Relaxed surfaces of OsZr2Pd2Cd2 (I4/mmm)

Miller indices refer to the conventional cell with roughly a = 3.3 Å, c = 23.6 Å. A slab's termination, or an adsorbate's site, needn't be the most stable one. Unless it was free, the lattice is the bulk crystal's, which may come from another functional.

A (001) slab (2 Cd, 1 Os, 2 Pd and 2 Zr atoms), relaxed in RPBE:
7
Lattice="3.3014 0 0 0 3.3014 0 0 0 25.1639" pbc="T T F"
Cd 0 0 7.506
Pd 1.651 1.651 9.226
Zr 0 0 10.937
Os 1.651 1.651 12.582
Zr 0 0 14.227
Pd 1.651 1.651 15.938
Cd 0 0 17.658

A (001) slab with CO added as an adsorbate (1 C, 8 Cd, 1 O, 4 Os, 8 Pd and 8 Zr atoms), relaxed in RPBE with the first 16 atoms held:
30
Lattice="6.6027 0 0 0 6.6027 0 0 0 25.1639" pbc="T T F"
Cd 0 0 6.256
Cd 3.301 0 6.256
Cd 0 3.301 6.256
Cd 3.301 3.301 6.256
Pd 1.651 1.651 7.976
Pd 4.952 1.651 7.976
Pd 1.651 4.952 7.976
Pd 4.952 4.952 7.976
Zr 0 0 9.687
Zr 3.301 0 9.687
Zr 0 3.301 9.687
Zr 3.301 3.301 9.687
Os 1.651 1.651 11.332
Os 4.952 1.651 11.332
Os 1.651 4.952 11.332
Os 4.952 4.952 11.332
Zr 0 0 12.972
Zr 3.301 0 12.972
Zr 0 3.301 12.972
Zr 3.301 3.301 12.972
Pd 1.651 1.651 14.692
Pd 4.952 1.65 14.692
Pd 1.65 4.952 14.692
Pd 4.952 4.952 14.691
Cd 0 0 16.41
Cd 3.301 0 16.41
Cd 0 3.301 16.41
Cd 3.302 3.301 16.41
C 6.28 6.407 20.994
O 0.534 0.239 21.609
